Relaxed structures: P63/mmc Ta3AlC2(0001) on Fm-3m NiSi2(110)

10 cells of Ta3AlC2(0001) on 4 of NiSi2(110), with [1-100] along [001]; the film is strained by +0.7% and −1.3% in the plane and +0.5% along its normal. The learned potential PET-MAD placed the film on the substrate, for up to three pairs of terminations. DFT then relaxed up to 6 Å on each side of the interface, with the rest of the substrate held and the rest of the film rigid, and the same atoms of each slab alone.

The interface (20 Al, 40 C, 28 Ni, 56 Si and 60 Ta atoms), relaxed in r2SCAN+rVV10:
204
Lattice="0 5.3745 0 -15.2015 0 0 0 0 44.8" pbc="T T F"
Si -13.297 1.429 7.124
Si -9.497 1.429 7.124
Si -5.696 1.429 7.124
Si -1.896 1.429 7.124
Si -13.297 3.952 7.122
Si -9.496 3.952 7.122
Si -5.696 3.952 7.122
Si -1.895 3.952 7.122
Ni -15.198 0.004 7.233
Ni -11.398 0.004 7.233
Ni -7.597 0.004 7.233
Ni -3.797 0.004 7.233
Si -15.199 1.353 9.021
Si -11.399 1.353 9.021
Si -7.598 1.353 9.021
Si -3.798 1.353 9.021
Si -15.2 4.027 9.019
Si -11.4 4.027 9.019
Si -7.599 4.027 9.019
Si -3.799 4.027 9.019
Ni -13.3 2.69 9.172
Ni -9.499 2.69 9.172
Ni -5.699 2.69 9.172
Ni -1.899 2.69 9.172
Ni -11.401 0.001 10.964
Ni -7.601 0.001 10.964
Ni -3.801 0.001 10.964
Ni 0 0.001 10.964
Si -13.301 1.33 10.97
Si -9.5 1.33 10.97
Si -5.7 1.33 10.97
Si -1.9 1.33 10.97
Si -13.302 4.046 10.972
Si -9.501 4.046 10.972
Si -5.701 4.046 10.972
Si -1.9 4.046 10.972
Si -11.401 1.344 12.849
Si -7.601 1.344 12.849
Si -3.8 1.344 12.849
Si 0 1.344 12.849
Ni -13.301 2.687 12.849
Ni -9.501 2.687 12.849
Ni -5.701 2.687 12.849
Ni -1.9 2.687 12.849
Si -11.401 4.031 12.849
Si -7.601 4.031 12.849
Si -3.8 4.031 12.849
Si 0 4.031 12.849
Ni -15.193 0.004 14.736
Ni -7.609 0.004 14.736
Ni -3.8 0.003 14.702
Si -13.297 1.342 14.742
Si -9.505 1.342 14.742
Ni -11.401 5.371 14.709
Si -5.719 1.366 14.781
Si -1.882 1.366 14.781
Si -13.296 4.022 14.753
Si -9.506 4.022 14.753
Si -5.721 4.03 14.772
Si -1.88 4.03 14.772
Si -3.8 1.419 16.564
Ni -13.252 2.668 16.609
Ni -9.549 2.668 16.609
Si -11.401 4.043 16.639
Si -3.8 4.019 16.604
Si -15.168 1.324 16.695
Si -11.401 1.269 16.66
Si -7.633 1.324 16.695
Ni -5.76 2.723 16.692
Ni -1.84 2.723 16.692
Si -15.147 4.049 16.695
Si -7.655 4.049 16.695
Ni -3.8 0.07 18.265
Ni -15.023 0.007 18.546
Ni -7.778 0.007 18.547
Si -13.203 1.407 18.593
Si -9.598 1.407 18.593
Si -13.261 3.802 18.633
Si -9.539 3.802 18.633
Ni -11.4 5.303 18.554
Si -5.743 1.255 18.652
Si -1.857 1.255 18.653
Si -5.633 4.026 18.706
Si -1.966 4.027 18.706
Ta -11.4 2.456 20.68
Ta -14.41 2.456 20.759
Ta -8.39 2.455 20.759
Ta -3.799 5.132 20.785
Ta -12.938 5.188 20.801
Ta -9.862 5.188 20.801
Ta -5.339 2.481 20.874
Ta -2.259 2.481 20.875
Ta -6.805 5.162 20.879
Ta -0.793 5.162 20.879
C -11.4 4.256 22.026
C -12.918 1.608 22.051
C -9.882 1.608 22.051
C -6.843 1.578 22.092
C -3.799 1.559 22.071
C -0.755 1.579 22.092
C -14.44 4.257 22.062
C -8.36 4.257 22.062
C -5.312 4.275 22.125
C -2.285 4.275 22.125
Ta -14.444 0.683 23.383
Ta -11.4 0.692 23.362
Ta -8.356 0.683 23.383
Ta -5.309 0.678 23.403
Ta -2.289 0.678 23.404
Ta -12.917 3.375 23.369
Ta -9.882 3.375 23.369
Ta -6.846 3.354 23.395
Ta -3.799 3.358 23.393
Ta -0.752 3.354 23.395
C -14.43 2.461 24.7
C -11.4 2.462 24.692
C -8.369 2.461 24.7
C -5.322 2.461 24.71
C -2.276 2.461 24.71
C -3.799 5.146 24.714
C -12.914 5.152 24.691
C -9.886 5.152 24.691
C -6.843 5.151 24.703
C -0.755 5.151 24.704
Ta -12.92 1.557 25.963
Ta -9.88 1.557 25.963
Ta -6.839 1.557 25.963
Ta -3.799 1.557 25.963
Ta -0.759 1.557 25.963
Ta -14.44 4.244 25.963
Ta -11.4 4.244 25.963
Ta -8.359 4.244 25.963
Ta -5.319 4.244 25.963
Ta -2.279 4.244 25.963
Al -14.44 0.65 28.19
Al -11.399 0.65 28.19
Al -8.359 0.65 28.19
Al -5.319 0.65 28.19
Al -2.279 0.65 28.19
Al -12.92 3.337 28.19
Al -9.879 3.337 28.19
Al -6.839 3.337 28.19
Al -3.799 3.337 28.19
Al -0.758 3.337 28.19
Ta -12.92 1.558 30.418
Ta -9.88 1.558 30.418
Ta -6.839 1.558 30.418
Ta -3.799 1.558 30.418
Ta -0.759 1.558 30.418
Ta -14.44 4.245 30.418
Ta -11.4 4.245 30.418
Ta -8.359 4.245 30.418
Ta -5.319 4.245 30.418
Ta -2.279 4.245 30.418
C -14.44 2.463 31.693
C -11.4 2.463 31.693
C -8.359 2.463 31.693
C -5.319 2.463 31.693
C -2.279 2.463 31.693
C -12.92 5.15 31.693
C -9.88 5.15 31.693
C -6.839 5.15 31.693
C -3.799 5.15 31.693
C -0.759 5.15 31.693
Ta -14.44 0.678 33.003
Ta -11.4 0.678 33.003
Ta -8.359 0.678 33.003
Ta -5.319 0.678 33.003
Ta -2.279 0.678 33.003
Ta -12.92 3.366 33.003
Ta -9.88 3.366 33.003
Ta -6.839 3.366 33.003
Ta -3.799 3.366 33.003
Ta -0.759 3.366 33.003
C -12.921 1.581 34.316
C -9.881 1.581 34.316
C -6.841 1.581 34.316
C -3.801 1.581 34.316
C -0.76 1.581 34.316
C -14.442 4.268 34.316
C -11.401 4.268 34.316
C -8.361 4.268 34.316
C -5.321 4.268 34.316
C -2.28 4.268 34.316
Ta -14.443 2.488 35.567
Ta -11.403 2.488 35.567
Ta -8.363 2.488 35.567
Ta -5.322 2.488 35.567
Ta -2.282 2.488 35.567
Ta -12.923 5.175 35.567
Ta -9.883 5.175 35.567
Ta -6.843 5.175 35.567
Ta -3.802 5.175 35.567
Ta -0.762 5.175 35.567
Al -14.44 0.697 37.767
Al -11.4 0.697 37.767
Al -8.36 0.697 37.767
Al -5.319 0.697 37.767
Al -2.279 0.697 37.767
Al -12.92 3.384 37.767
Al -9.88 3.384 37.767
Al -6.84 3.384 37.767
Al -3.799 3.384 37.767
Al -0.759 3.384 37.767

The strained slab of P63/mmc Ta3AlC2(0001) alone (20 Al, 40 C and 60 Ta atoms), relaxed in r2SCAN+rVV10:
120
Lattice="0 5.3745 0 -15.2015 0 0 0 0 30.24" pbc="T T F"
Ta -12.927 0.134 6.67
Ta -9.886 0.134 6.671
Ta -6.846 0.134 6.67
Ta -3.806 0.134 6.67
Ta -0.765 0.134 6.67
Ta -14.447 2.821 6.671
Ta -11.407 2.821 6.671
Ta -8.366 2.821 6.671
Ta -5.326 2.821 6.671
Ta -2.286 2.821 6.671
C -12.927 1.912 7.881
C -9.886 1.912 7.881
C -6.846 1.912 7.881
C -3.806 1.912 7.881
C -0.765 1.912 7.881
C -14.447 4.599 7.881
C -11.407 4.599 7.881
C -8.366 4.599 7.881
C -5.326 4.599 7.881
C -2.286 4.599 7.881
Ta -14.447 1.01 9.191
Ta -11.407 1.01 9.191
Ta -8.366 1.01 9.191
Ta -5.326 1.01 9.191
Ta -2.286 1.01 9.191
Ta -12.927 3.699 9.192
Ta -9.887 3.699 9.192
Ta -6.846 3.698 9.192
Ta -3.806 3.699 9.191
Ta -0.766 3.699 9.192
C -12.927 0.103 10.527
C -9.886 0.103 10.527
C -6.846 0.103 10.527
C -3.806 0.103 10.527
C -0.765 0.103 10.527
C -14.447 2.79 10.526
C -11.407 2.79 10.526
C -8.366 2.79 10.526
C -5.326 2.79 10.526
C -2.286 2.79 10.526
Ta -12.927 1.875 11.792
Ta -9.886 1.875 11.792
Ta -6.846 1.875 11.792
Ta -3.806 1.875 11.792
Ta -0.765 1.875 11.792
Ta -14.447 4.562 11.792
Ta -11.407 4.562 11.792
Ta -8.366 4.562 11.792
Ta -5.326 4.562 11.792
Ta -2.286 4.562 11.792
Al -14.447 0.967 14.02
Al -11.406 0.967 14.02
Al -8.366 0.967 14.02
Al -5.326 0.967 14.02
Al -2.285 0.967 14.02
Al -12.926 3.655 14.02
Al -9.886 3.655 14.02
Al -6.846 3.655 14.02
Al -3.805 3.655 14.02
Al -0.765 3.655 14.02
Ta -12.927 1.875 16.247
Ta -9.886 1.875 16.247
Ta -6.846 1.875 16.247
Ta -3.806 1.875 16.247
Ta -0.765 1.875 16.247
Ta -14.447 4.562 16.247
Ta -11.407 4.562 16.247
Ta -8.366 4.562 16.247
Ta -5.326 4.562 16.247
Ta -2.286 4.562 16.247
C -12.927 0.093 17.523
C -9.886 0.093 17.523
C -6.846 0.093 17.523
C -3.806 0.093 17.523
C -0.765 0.093 17.523
C -14.447 2.781 17.523
C -11.407 2.781 17.523
C -8.366 2.781 17.523
C -5.326 2.781 17.523
C -2.286 2.781 17.523
Ta -14.447 0.996 18.832
Ta -11.407 0.996 18.832
Ta -8.366 0.996 18.832
Ta -5.326 0.996 18.832
Ta -2.286 0.996 18.832
Ta -12.927 3.683 18.832
Ta -9.886 3.683 18.832
Ta -6.846 3.683 18.832
Ta -3.806 3.683 18.832
Ta -0.765 3.683 18.832
C -12.928 1.898 20.146
C -9.888 1.898 20.146
C -6.848 1.898 20.146
C -3.807 1.898 20.146
C -0.767 1.898 20.146
C -14.448 4.585 20.146
C -11.408 4.585 20.146
C -8.368 4.585 20.146
C -5.327 4.585 20.146
C -2.287 4.585 20.146
Ta -12.93 0.118 21.396
Ta -9.89 0.118 21.396
Ta -6.849 0.118 21.396
Ta -3.809 0.118 21.396
Ta -0.769 0.118 21.396
Ta -14.45 2.805 21.396
Ta -11.41 2.805 21.396
Ta -8.369 2.805 21.396
Ta -5.329 2.805 21.396
Ta -2.289 2.805 21.396
Al -14.447 1.014 23.597
Al -11.407 1.014 23.597
Al -8.366 1.014 23.597
Al -5.326 1.014 23.597
Al -2.286 1.014 23.597
Al -12.927 3.701 23.597
Al -9.887 3.701 23.597
Al -6.846 3.701 23.597
Al -3.806 3.701 23.597
Al -0.766 3.701 23.597
